Relaxed structures: I4/m Nb4N5(100) on Fm-3m Ag(100)

3 cells of Nb4N5(100) on 10 of Ag(100), with [001] along [001]; the film is strained by −0.9% and −4.5% in the plane and +2.7% along its normal. The learned potential PET-MAD placed the film on the substrate, for up to three pairs of terminations. DFT then relaxed up to 6 Å on each side of the interface, with the rest of the substrate held and the rest of the film rigid, and the same atoms of each slab alone.

The interface (60 Ag, 60 N and 48 Nb atoms), relaxed in r2SCAN+rVV10:
168
Lattice="2.8869 2.8869 0 -14.4344 14.4344 0 0 0 40.32" pbc="T T F"
Ag 1.441 1.445 7.46
Ag -1.446 4.332 7.46
Ag 1.441 4.332 7.46
Ag -4.333 7.219 7.46
Ag -1.446 7.219 7.46
Ag -7.22 10.106 7.46
Ag -4.333 10.106 7.46
Ag -10.107 12.993 7.46
Ag -7.22 12.993 7.46
Ag -10.107 15.879 7.46
Ag -0.002 2.887 9.467
Ag 2.885 2.887 9.467
Ag -2.889 5.774 9.467
Ag -0.002 5.774 9.467
Ag -5.776 8.661 9.467
Ag -2.889 8.661 9.467
Ag -8.662 11.547 9.467
Ag -5.776 11.547 9.467
Ag -11.549 14.434 9.467
Ag -8.662 14.434 9.467
Ag -1.443 1.445 11.513
Ag 1.444 1.445 11.513
Ag -4.33 4.332 11.513
Ag -1.443 4.332 11.513
Ag -7.216 7.219 11.513
Ag -4.33 7.219 11.513
Ag -10.103 10.106 11.513
Ag -7.217 10.106 11.513
Ag -12.99 12.993 11.513
Ag -10.103 12.993 11.513
Ag -2.885 5.748 13.544
Ag -2.88 8.649 13.53
Ag -5.79 8.665 13.55
Ag 0.005 0.017 13.559
Ag -0.015 2.888 13.56
Ag -0.022 5.754 13.578
Ag -11.522 11.537 13.58
Ag -8.663 11.535 13.573
Ag -5.799 11.544 13.564
Ag -11.511 14.453 13.567
Ag -4.316 7.206 15.539
Ag -4.314 10.057 15.544
Ag -12.919 13.04 15.536
Ag 1.409 1.512 15.602
Ag -1.491 4.276 15.6
Ag 1.429 4.305 15.619
Ag -1.493 7.226 15.597
Ag -7.262 10.071 15.596
Ag -10.029 12.947 15.645
Ag -7.239 12.975 15.664
Ag -11.463 14.517 17.364
Ag -0.06 5.699 17.482
Ag -5.718 8.524 17.523
Ag -5.806 11.464 17.509
Ag -0.006 0.047 17.641
Ag -2.997 5.832 17.581
Ag -2.93 8.663 17.828
Ag -8.636 11.531 17.817
Ag -11.392 11.544 17.872
Ag -0.073 2.841 17.956
N -0.767 5.537 19.733
N -5.631 10.325 19.742
N -10.496 15.073 19.739
Nb -2.155 4.059 19.883
Nb -7.062 8.874 19.923
Nb -11.941 13.613 19.909
N -3.679 5.535 20.242
N -8.531 10.336 20.244
N -13.379 15.098 20.286
Nb -2.188 6.924 20.605
Nb -7.033 11.716 20.642
Nb -11.878 16.488 20.647
Nb -9.983 11.739 20.92
Nb -0.329 2.127 20.954
Nb -5.111 6.926 21.037
N -3.664 8.361 21.236
N 1.139 3.551 21.271
N -8.514 13.159 21.267
Nb -0.319 5.043 21.799
Nb -5.139 9.832 21.804
Nb -9.995 14.618 21.811
N -1.721 3.55 21.937
N -6.563 8.363 21.948
N -11.391 13.134 21.938
N -1.736 6.457 22.517
N -6.573 11.252 22.538
N -11.408 16.044 22.545
N 0.093 1.695 23.231
N -4.742 6.548 23.204
N -9.538 11.315 23.228
Nb 1.679 2.995 23.347
Nb -3.091 7.786 23.334
Nb -7.946 12.61 23.34
N 0.156 4.532 23.89
N -4.645 9.332 23.887
N -9.477 14.134 23.899
Nb -1.288 3.088 24.198
Nb -6.103 7.901 24.193
Nb -10.922 12.695 24.193
Nb -1.352 6.037 24.483
Nb -6.152 10.832 24.495
Nb -10.967 15.635 24.495
N -2.743 4.542 24.834
N -7.567 9.359 24.816
N -12.382 14.164 24.822
Nb 0.544 1.24 25.348
Nb -4.267 6.052 25.348
Nb -9.079 10.864 25.348
N 2.091 2.583 25.487
N -2.72 7.394 25.487
N -7.532 12.206 25.487
N -0.821 2.614 26.123
N -5.633 7.425 26.123
N -10.444 12.236 26.123
N -0.861 5.54 26.759
N -5.672 10.352 26.759
N -10.483 15.163 26.759
Nb -2.189 3.986 26.891
Nb -7.001 8.797 26.891
Nb -11.812 13.609 26.891
N -3.709 5.504 27.428
N -8.521 10.315 27.428
N -13.332 15.127 27.428
Nb -2.255 6.931 27.704
Nb -7.067 11.742 27.704
Nb -11.878 16.553 27.704
Nb -0.351 2.145 28.102
Nb -5.162 6.957 28.102
Nb -9.974 11.768 28.102
N 1.078 3.603 28.217
N -3.733 8.415 28.217
N -8.545 13.226 28.217
Nb -0.384 5.061 28.837
Nb -5.195 9.873 28.837
Nb -10.007 14.684 28.837
N -1.763 3.554 28.977
N -6.574 8.366 28.977
N -11.386 13.177 28.977
N -1.775 6.449 29.651
N -6.586 11.261 29.651
N -11.397 16.072 29.651
Nb 1.625 3.056 30.325
Nb -3.187 7.867 30.325
Nb -7.998 12.679 30.325
N 0.102 1.691 30.37
N -4.709 6.502 30.37
N -9.521 11.314 30.37
N 0.141 4.54 30.927
N -4.67 9.352 30.927
N -9.481 14.163 30.927
Nb -1.308 3.103 31.44
Nb -6.119 7.915 31.44
Nb -10.931 12.726 31.44
Nb -1.319 5.997 31.47
Nb -6.13 10.809 31.47
Nb -10.942 15.62 31.47
N -2.713 4.509 31.998
N -7.524 9.32 31.998
N -12.336 14.132 31.998
Nb 0.616 1.175 32.285
Nb -4.195 5.986 32.285
Nb -9.007 10.798 32.285
N 2.165 2.514 32.39
N -2.646 7.326 32.39
N -7.458 12.137 32.39
N -0.671 2.466 33.015
N -5.482 7.277 33.015
N -10.294 12.089 33.015

The strained slab of I4/m Nb4N5(100) alone (60 N and 48 Nb atoms), relaxed in r2SCAN+rVV10:
108
Lattice="2.8869 2.8869 0 -14.4344 14.4344 0 0 0 26.88" pbc="T T F"
N -0.801 5.407 6.683
N -5.613 10.219 6.683
N -10.424 15.03 6.683
Nb -2.272 3.991 6.96
Nb -7.084 8.803 6.96
Nb -11.895 13.614 6.96
N -3.712 5.431 7.238
N -8.524 10.243 7.238
N -13.335 15.054 7.238
Nb -2.171 6.777 7.68
Nb -6.983 11.589 7.68
Nb -11.794 16.4 7.68
N 1.171 3.435 8.154
N -3.641 8.246 8.154
N -8.452 13.058 8.154
Nb -0.304 2.023 8.282
Nb -5.116 6.835 8.282
Nb -9.927 11.646 8.282
Nb -0.285 4.891 8.791
Nb -5.097 9.702 8.791
Nb -9.908 14.514 8.791
N -1.784 3.503 8.985
N -6.596 8.315 8.985
N -11.407 13.126 8.985
N -1.741 6.347 9.551
N -6.553 11.159 9.551
N -11.364 15.97 9.551
N 0.047 1.671 10.278
N -4.765 6.483 10.278
N -9.576 11.294 10.278
Nb 1.721 2.884 10.368
Nb -3.09 7.696 10.368
Nb -7.902 12.507 10.368
N 0.146 4.46 10.894
N -4.665 9.271 10.894
N -9.477 14.082 10.894
Nb -1.32 3.039 11.242
Nb -6.131 7.85 11.242
Nb -10.943 12.662 11.242
Nb -1.374 5.98 11.523
Nb -6.185 10.791 11.523
Nb -10.996 15.603 11.523
N -2.764 4.484 11.875
N -7.576 9.296 11.875
N -12.387 14.107 11.875
Nb 0.527 1.188 12.386
Nb -4.285 5.999 12.386
Nb -9.096 10.811 12.386
N 2.074 2.53 12.525
N -2.738 7.341 12.525
N -7.549 12.153 12.525
N -0.839 2.561 13.161
N -5.65 7.372 13.161
N -10.461 12.184 13.161
N -0.878 5.488 13.798
N -5.69 10.299 13.798
N -10.501 15.111 13.798
Nb -2.207 3.933 13.93
Nb -7.018 8.745 13.93
Nb -11.83 13.556 13.93
N -3.727 5.451 14.466
N -8.538 10.263 14.466
N -13.35 15.074 14.466
Nb -2.273 6.878 14.743
Nb -7.084 11.689 14.743
Nb -11.896 16.501 14.743
Nb -0.368 2.093 15.141
Nb -5.179 6.904 15.141
Nb -9.991 11.716 15.141
N 1.061 3.551 15.255
N -3.751 8.362 15.255
N -8.562 13.174 15.255
Nb -0.401 5.009 15.876
Nb -5.213 9.82 15.876
Nb -10.024 14.632 15.876
N -1.78 3.502 16.016
N -6.591 8.313 16.016
N -11.403 13.124 16.016
N -1.792 6.397 16.69
N -6.603 11.208 16.69
N -11.415 16.02 16.69
N 0.085 1.638 17.409
Nb 1.607 3.003 17.363
N -4.727 6.45 17.409
Nb -3.204 7.814 17.363
N -9.538 11.261 17.409
Nb -8.016 12.626 17.363
N 0.124 4.488 17.966
N -4.687 9.299 17.966
N -9.499 14.111 17.966
Nb -1.325 3.051 18.479
Nb -1.336 5.945 18.509
Nb -6.137 7.862 18.479
Nb -6.148 10.756 18.509
Nb -10.948 12.674 18.479
Nb -10.959 15.568 18.509
N -2.73 4.456 19.037
N -7.542 9.268 19.037
N -12.353 14.079 19.037
Nb 0.599 1.122 19.324
Nb -4.213 5.934 19.324
Nb -9.024 10.745 19.324
N 2.148 2.462 19.428
N -2.664 7.273 19.428
N -7.475 12.085 19.428
N -0.688 2.413 20.054
N -5.5 7.225 20.054
N -10.311 12.036 20.054

The interface (60 Ag, 60 N and 48 Nb atoms), relaxed in r2SCAN+rVV10:
168
Lattice="2.8869 2.8869 0 -14.4344 14.4344 0 0 0 40.32" pbc="T T F"
Ag 1.441 1.445 7.323
Ag -1.446 4.332 7.323
Ag 1.441 4.332 7.323
Ag -4.333 7.219 7.323
Ag -1.446 7.219 7.323
Ag -7.22 10.106 7.323
Ag -4.333 10.106 7.323
Ag -10.107 12.993 7.323
Ag -7.22 12.993 7.323
Ag -10.107 15.879 7.323
Ag -0.002 2.887 9.331
Ag 2.885 2.887 9.331
Ag -2.889 5.774 9.331
Ag -0.002 5.774 9.331
Ag -5.776 8.661 9.331
Ag -2.889 8.661 9.331
Ag -8.662 11.547 9.331
Ag -5.776 11.547 9.331
Ag -11.549 14.434 9.331
Ag -8.662 14.434 9.331
Ag -1.443 1.445 11.377
Ag 1.444 1.445 11.377
Ag -4.33 4.332 11.377
Ag -1.443 4.332 11.377
Ag -7.216 7.219 11.377
Ag -4.33 7.219 11.377
Ag -10.103 10.106 11.377
Ag -7.217 10.106 11.377
Ag -12.99 12.993 11.377
Ag -10.103 12.993 11.377
Ag -2.918 2.92 13.394
Ag 0.003 2.886 13.388
Ag -5.75 5.753 13.423
Ag -2.91 5.799 13.444
Ag -5.731 8.62 13.413
Ag -8.649 8.651 13.39
Ag -11.567 11.57 13.445
Ag -8.691 11.58 13.418
Ag -14.404 14.407 13.413
Ag -11.528 14.417 13.459
Ag -7.193 10.082 15.304
Ag -1.47 1.472 15.35
Ag -1.455 4.345 15.391
Ag -7.133 7.136 15.435
Ag -10.136 10.139 15.425
Ag -12.983 15.873 15.407
Ag -4.353 4.355 15.501
Ag -10.108 12.997 15.547
Ag -4.325 7.215 15.553
Ag -12.969 12.971 15.551
Ag -8.603 8.606 17.143
Ag -0.098 0.101 17.314
Ag -2.847 2.849 17.402
Ag -0.027 2.916 17.455
Ag -2.872 5.762 17.464
Ag -8.613 11.502 17.458
Ag -5.777 8.666 17.608
Ag -11.524 14.413 17.561
Ag -5.806 5.809 17.654
Ag -11.507 11.51 17.653
N -2.55 5.439 19.736
N -7.357 10.246 19.733
N -12.111 14.999 19.729
Nb -3.997 3.999 19.807
Nb -8.839 8.84 19.822
Nb -13.575 13.576 19.816
N -0.479 0.482 20.242
N -5.357 5.36 20.185
N -10.169 10.171 20.279
Nb 0.67 2.219 20.47
Nb -4.166 7.055 20.465
Nb -8.977 11.866 20.506
N -0.644 3.533 20.972
N -5.478 8.367 20.983
N -10.282 13.171 21.016
Nb -1.883 4.771 21.736
N -3.559 3.561 21.798
N -8.376 8.378 21.81
Nb -6.714 9.602 21.751
N -13.173 13.175 21.833
Nb -11.52 14.408 21.77
N 1.331 1.558 22.405
N -3.489 6.378 22.392
N -8.3 11.189 22.432
Nb -0.217 0.219 22.469
Nb -5.033 5.035 22.463
Nb -9.842 9.844 22.511
Nb -0.147 3.036 23.008
Nb -4.967 7.856 23.009
Nb -9.779 12.668 23.044
N -1.62 1.623 23.328
N -6.435 6.437 23.328
N -11.253 11.255 23.34
Nb -3.183 3.185 23.915
N -1.56 4.449 23.934
Nb -7.986 7.987 23.913
N -6.376 9.264 23.949
Nb -12.81 12.811 23.944
N -11.191 14.079 23.968
N -4.523 4.524 24.564
N -9.33 9.331 24.581
N -14.151 14.152 24.572
N 0.285 2.603 25.25
N -4.527 7.415 25.25
N -9.338 12.226 25.25
Nb -1.044 1.049 25.382
Nb -5.855 5.86 25.382
Nb -10.667 10.671 25.382
N -2.564 2.567 25.919
N -7.375 7.378 25.919
N -12.187 12.19 25.919
Nb -1.11 3.993 26.195
Nb -5.921 8.805 26.195
Nb -10.733 13.616 26.195
Nb -4.024 4.028 26.558
Nb -8.836 8.839 26.558
Nb -13.647 13.651 26.558
N -2.569 5.451 26.837
N -7.38 10.262 26.837
N -12.192 15.074 26.837
Nb 0.727 2.152 27.365
Nb -4.084 6.964 27.365
Nb -8.896 11.775 27.365
N 2.274 3.495 27.503
N -2.537 8.306 27.503
N -7.349 13.117 27.503
N -0.632 3.513 28.133
N -5.444 8.324 28.133
N -10.255 13.136 28.133
N -0.687 6.455 28.837
N -5.498 11.266 28.837
N -10.309 16.078 28.837
Nb -1.981 4.864 28.882
Nb -6.793 9.675 28.882
Nb -11.604 14.487 28.882
N 1.291 1.588 29.41
N -3.52 6.399 29.41
N -8.332 11.211 29.41
Nb 2.689 3.08 29.614
Nb -2.123 7.891 29.614
Nb -6.934 12.703 29.614
Nb -0.146 3.03 30.161
Nb -4.957 7.841 30.161
Nb -9.769 12.652 30.161
N 1.211 4.56 30.268
N -3.601 9.371 30.268
N -8.412 14.183 30.268
N -1.616 4.499 30.975
Nb -0.387 6.156 31.033
N -6.427 9.31 30.975
Nb -5.199 10.967 31.033
N -11.239 14.122 30.975
Nb -10.01 15.779 31.033
N -1.656 7.427 31.667
N -6.468 12.238 31.667
N -11.279 17.05 31.667
Nb 1.792 3.969 32.146
Nb -3.019 8.78 32.146
Nb -7.83 13.592 32.146
N 0.253 2.622 32.404
N -4.559 7.433 32.404
N -9.37 12.245 32.404
Nb -1.106 3.989 32.825
Nb -5.918 8.801 32.825
Nb -10.729 13.612 32.825
N 0.285 5.482 33.054
N -4.527 10.294 33.054
N -9.338 15.105 33.054

The strained slab of I4/m Nb4N5(100) alone (60 N and 48 Nb atoms), relaxed in r2SCAN+rVV10:
108
Lattice="2.8869 2.8869 0 -14.4344 14.4344 0 0 0 26.88" pbc="T T F"
N -2.564 5.452 6.662
N -7.375 10.264 6.662
N -12.187 15.075 6.662
Nb -4.053 4.055 6.953
Nb -8.864 8.866 6.953
Nb -13.676 13.677 6.953
N -0.64 0.642 7.412
N -5.452 5.454 7.412
N -10.263 10.265 7.413
Nb 0.808 2.081 7.591
Nb -4.004 6.893 7.591
Nb -8.815 11.704 7.591
N -0.592 3.481 8.066
N -5.404 8.292 8.066
N -10.215 13.104 8.066
N -3.596 3.598 8.825
Nb -1.828 4.717 8.778
N -8.408 8.409 8.825
Nb -6.64 9.528 8.778
N -13.219 13.221 8.825
Nb -11.451 14.34 8.777
N 1.336 1.553 9.54
N -3.476 6.364 9.54
N -8.287 11.176 9.54
Nb -0.228 0.23 9.636
Nb -5.04 5.041 9.636
Nb -9.851 9.853 9.636
Nb -0.169 3.058 10.098
Nb -4.981 7.87 10.098
Nb -9.792 12.681 10.098
N -1.625 1.627 10.402
N -6.437 6.439 10.402
N -11.248 11.25 10.402
Nb -3.156 3.157 10.917
Nb -7.967 7.969 10.917
Nb -12.779 12.78 10.917
N -1.589 4.477 11
N -6.4 9.289 11
N -11.212 14.1 11
N -4.513 4.515 11.66
N -9.325 9.326 11.66
N -14.136 14.138 11.66
N 0.274 2.614 12.311
N -4.538 7.426 12.311
N -9.349 12.237 12.311
Nb -1.055 1.06 12.443
Nb -5.867 5.871 12.443
Nb -10.678 10.683 12.443
N -2.575 2.578 12.979
N -7.387 7.389 12.979
N -12.198 12.201 12.979
Nb -1.121 4.005 13.256
Nb -5.933 8.816 13.256
Nb -10.744 13.627 13.256
Nb -4.036 4.039 13.618
Nb -8.848 8.851 13.618
Nb -13.659 13.662 13.618
N -2.58 5.462 13.898
N -7.392 10.274 13.898
N -12.203 15.085 13.898
Nb 0.716 2.164 14.425
Nb -4.096 6.975 14.425
Nb -8.907 11.787 14.425
N 2.263 3.506 14.564
N -2.549 8.317 14.564
N -7.36 13.129 14.564
N -0.644 3.524 15.194
N -5.455 8.336 15.194
N -10.267 13.147 15.194
Nb -1.993 4.875 15.943
N -0.698 6.466 15.898
Nb -6.804 9.686 15.943
N -5.51 11.278 15.898
Nb -11.616 14.498 15.943
N -10.321 16.089 15.898
N 1.28 1.599 16.471
N -3.532 6.411 16.471
N -8.343 11.222 16.471
Nb 2.677 3.091 16.675
Nb -2.134 7.902 16.675
Nb -6.946 12.714 16.675
Nb -0.157 3.041 17.222
Nb -4.969 7.852 17.222
Nb -9.78 12.664 17.222
N 1.199 4.571 17.329
N -3.612 9.383 17.329
N -8.424 14.194 17.329
N -1.627 4.51 18.036
N -6.439 9.322 18.036
N -11.25 14.133 18.036
Nb -0.399 6.167 18.094
Nb -5.21 10.978 18.094
Nb -10.022 15.79 18.094
N -1.668 7.438 18.728
N -6.479 12.249 18.728
N -11.291 17.061 18.728
Nb 1.781 3.98 19.207
Nb -3.031 8.792 19.207
Nb -7.842 13.603 19.207
N 0.241 2.633 19.465
N -4.57 7.444 19.465
N -9.382 12.256 19.465
Nb -1.118 4 19.886
Nb -5.929 8.812 19.886
Nb -10.741 13.623 19.886
N 0.273 5.494 20.115
N -4.538 10.305 20.115
N -9.35 15.117 20.115

The interface (60 Ag, 60 N and 48 Nb atoms), relaxed in r2SCAN+rVV10:
168
Lattice="2.8869 2.8869 0 -14.4344 14.4344 0 0 0 38.4" pbc="T T F"
Ag 1.441 1.445 6.591
Ag -1.446 4.332 6.591
Ag 1.441 4.332 6.591
Ag -4.333 7.219 6.591
Ag -1.446 7.219 6.591
Ag -7.22 10.106 6.591
Ag -4.333 10.106 6.591
Ag -10.107 12.993 6.591
Ag -7.22 12.993 6.591
Ag -10.107 15.879 6.591
Ag -0.002 2.887 8.599
Ag 2.885 2.887 8.599
Ag -2.889 5.774 8.599
Ag -0.002 5.774 8.599
Ag -5.776 8.661 8.599
Ag -2.889 8.661 8.599
Ag -8.662 11.547 8.599
Ag -5.776 11.547 8.599
Ag -11.549 14.434 8.599
Ag -8.662 14.434 8.599
Ag -1.443 1.445 10.645
Ag 1.444 1.445 10.645
Ag -4.33 4.332 10.645
Ag -1.443 4.332 10.645
Ag -7.216 7.219 10.645
Ag -4.33 7.219 10.645
Ag -10.103 10.106 10.645
Ag -7.217 10.106 10.645
Ag -12.99 12.993 10.645
Ag -10.103 12.993 10.645
Ag -0.014 2.886 12.669
Ag -5.763 5.78 12.689
Ag -2.891 5.77 12.696
Ag -0.023 5.773 12.696
Ag -8.663 8.672 12.723
Ag -5.768 8.673 12.71
Ag -11.521 11.535 12.709
Ag -8.652 11.541 12.721
Ag -14.421 14.432 12.686
Ag -11.525 14.432 12.7
Ag 1.437 1.473 14.698
Ag -1.474 4.302 14.722
Ag 1.421 4.314 14.701
Ag -7.175 7.21 14.719
Ag -12.962 12.995 14.717
Ag -4.279 7.207 14.752
Ag -1.471 7.222 14.752
Ag -7.221 10.125 14.786
Ag -10.069 12.985 14.768
Ag -7.216 12.984 14.814
Ag 0.02 2.887 16.691
Ag -0.073 5.753 16.715
Ag -5.718 8.659 16.654
Ag -11.592 14.506 16.674
Ag 0.006 0.005 16.775
Ag -2.874 5.704 16.816
Ag -8.603 8.652 16.804
Ag -11.568 11.57 16.782
Ag -2.841 8.569 16.876
Ag -8.583 11.555 16.908
N -0.45 2.275 18.721
N -5.347 7.076 18.664
N -10.129 11.863 18.66
N -0.453 5.183 19.186
N -5.332 9.953 19.212
N -10.114 14.77 19.2
Nb -1.794 3.656 19.295
Nb -6.716 8.442 19.332
Nb -11.484 13.252 19.305
N -3.282 5.1 19.81
N -12.927 14.702 19.838
N -8.134 9.885 19.857
Nb -1.797 6.496 20.192
Nb -6.643 11.281 20.219
Nb -11.435 16.098 20.198
Nb -4.732 6.515 20.303
Nb -9.556 11.321 20.327
Nb 0.094 1.693 20.375
N 1.539 3.138 20.83
N -3.279 7.946 20.806
N -8.104 12.756 20.817
N -1.309 3.112 21.341
Nb 0.023 4.672 21.317
N -6.133 7.896 21.341
Nb -4.802 9.451 21.323
N -10.938 12.709 21.339
Nb -9.618 14.277 21.319
N -1.359 6.043 22.086
N -6.181 10.835 22.098
N -10.989 15.652 22.091
N 0.537 1.248 22.771
N -4.28 6.06 22.764
N -9.094 10.867 22.769
Nb 2.064 2.608 22.878
Nb -2.756 7.423 22.866
Nb -7.573 12.233 22.877
N 0.558 4.116 23.386
N -4.255 8.918 23.399
N -9.07 13.733 23.396
Nb -0.841 2.627 23.727
Nb -5.656 7.433 23.724
Nb -10.469 12.245 23.725
Nb -0.897 5.566 24.037
Nb -5.711 10.376 24.045
Nb -10.524 15.19 24.045
N -2.336 4.115 24.354
N -7.147 8.927 24.354
N -11.959 13.738 24.354
Nb -3.851 5.628 24.881
Nb -8.663 10.44 24.881
Nb -13.474 15.251 24.881
N -2.304 6.97 25.02
N -7.116 11.782 25.02
N -11.927 16.593 25.02
N -0.405 2.19 25.656
N -5.216 7.001 25.656
N -10.028 11.813 25.656
N -0.444 5.117 26.292
N -5.256 9.928 26.292
N -10.067 14.739 26.292
Nb -1.773 3.562 26.424
Nb -6.585 8.373 26.424
Nb -11.396 13.185 26.424
N -3.296 5.077 26.952
N -8.108 9.888 26.952
N -12.919 14.7 26.952
Nb -1.872 6.54 27.178
Nb -6.683 11.352 27.178
Nb -11.495 16.163 27.178
Nb 0.069 1.717 27.627
Nb -4.742 6.529 27.627
Nb -9.554 11.34 27.627
N 1.478 3.196 27.77
N -3.334 8.007 27.77
N -8.145 12.819 27.77
Nb 0.004 4.668 28.394
Nb -4.807 9.48 28.394
Nb -9.619 14.291 28.394
N -1.393 3.18 28.496
N -6.205 7.991 28.496
N -11.016 12.803 28.496
N -1.407 6.075 29.139
N -6.219 10.886 29.139
N -11.03 15.698 29.139
N 0.542 1.242 29.84
N -4.27 6.054 29.84
N -9.081 10.865 29.84
Nb 1.995 2.677 29.875
Nb -2.817 7.488 29.875
Nb -7.628 12.3 29.875
Nb -0.999 2.784 30.442
Nb -5.811 7.595 30.442
Nb -10.622 12.406 30.442
N 0.525 4.148 30.61
N -4.286 8.96 30.61
N -9.098 13.771 30.61
Nb -0.957 5.628 30.997
Nb -5.768 10.44 30.997
Nb -10.579 15.251 30.997
N -2.33 4.117 31.428
N -7.142 8.928 31.428
N -11.953 13.739 31.428
Nb -3.742 5.525 31.747
Nb -8.553 10.337 31.747
Nb -13.365 15.148 31.747
N -2.316 6.989 31.979
N -7.127 11.8 31.979
N -11.939 16.612 31.979

The strained slab of I4/m Nb4N5(100) alone (60 N and 48 Nb atoms), relaxed in r2SCAN+rVV10:
108
Lattice="2.8869 2.8869 0 -14.4344 14.4344 0 0 0 26.88" pbc="T T F"
N -0.432 2.266 6.764
N -5.244 7.077 6.764
N -10.055 11.889 6.764
N -0.415 5.135 7.281
N -5.226 9.947 7.281
N -10.037 14.758 7.281
Nb -1.732 3.566 7.411
Nb -6.544 8.377 7.411
Nb -11.355 13.189 7.411
N -3.2 5.034 7.863
N -8.012 9.845 7.864
N -12.823 14.657 7.863
Nb -1.711 6.432 8.309
Nb -6.523 11.243 8.309
Nb -11.334 16.055 8.309
Nb 0.185 1.648 8.355
Nb -4.626 6.46 8.355
Nb -9.438 11.271 8.355
N 1.634 3.086 8.877
N -3.177 7.898 8.877
N -7.989 12.709 8.877
N -1.213 3.047 9.394
Nb 0.132 4.589 9.389
N -6.025 7.858 9.394
Nb -4.68 9.4 9.389
N -10.836 12.67 9.394
Nb -9.491 14.212 9.389
N -1.258 5.979 10.165
N -6.07 10.79 10.165
N -10.881 15.602 10.165
N 0.633 1.2 10.832
N -4.178 6.011 10.832
N -8.989 10.823 10.832
Nb 2.146 2.574 10.943
Nb -2.665 7.386 10.943
Nb -7.477 12.197 10.943
N 0.657 4.064 11.464
N -4.155 8.876 11.464
N -8.966 13.687 11.464
Nb -0.738 2.572 11.8
Nb -5.549 7.384 11.8
Nb -10.361 12.195 11.8
Nb -0.797 5.518 12.109
Nb -5.609 10.33 12.109
Nb -10.42 15.141 12.109
N -2.231 4.065 12.423
N -7.043 8.876 12.423
N -11.854 13.688 12.423
Nb -3.747 5.578 12.95
Nb -8.558 10.389 12.95
Nb -13.369 15.201 12.95
N -2.2 6.92 13.089
N -7.011 11.731 13.089
N -11.822 16.543 13.089
N -0.3 2.139 13.725
N -5.112 6.951 13.725
N -9.923 11.762 13.725
N -0.34 5.066 14.362
N -5.151 9.877 14.362
N -9.963 14.689 14.362
Nb -1.668 3.512 14.494
Nb -6.48 8.323 14.494
Nb -11.291 13.134 14.494
N -3.192 5.026 15.021
N -8.003 9.838 15.021
N -12.815 14.649 15.021
Nb -1.767 6.49 15.248
Nb -6.579 11.302 15.248
Nb -11.39 16.113 15.248
Nb 0.174 1.667 15.696
Nb -4.638 6.478 15.696
Nb -9.449 11.29 15.696
N 1.583 3.146 15.839
N -3.229 7.957 15.839
N -8.04 12.768 15.839
Nb 0.109 4.618 16.463
Nb -4.703 9.429 16.463
Nb -9.514 14.241 16.463
N -1.289 3.129 16.565
N -6.1 7.941 16.565
N -10.912 12.752 16.565
N -1.303 6.024 17.208
N -6.114 10.836 17.208
N -10.925 15.647 17.208
N 0.646 1.192 17.909
Nb 2.099 2.626 17.945
N -4.165 6.004 17.909
Nb -2.712 7.438 17.945
N -8.977 10.815 17.909
Nb -7.524 12.249 17.945
Nb -0.895 2.733 18.512
Nb -5.706 7.545 18.512
Nb -10.518 12.356 18.512
N 0.63 4.098 18.68
N -4.181 8.909 18.68
N -8.993 13.721 18.68
Nb -0.852 5.578 19.067
Nb -5.663 10.389 19.067
Nb -10.475 15.201 19.067
N -2.226 4.066 19.498
N -7.037 8.878 19.498
N -11.849 13.689 19.498
Nb -3.637 5.475 19.816
Nb -8.449 10.286 19.816
Nb -13.26 15.098 19.816
N -2.211 6.938 20.048
N -7.023 11.75 20.048
N -11.834 16.561 20.048
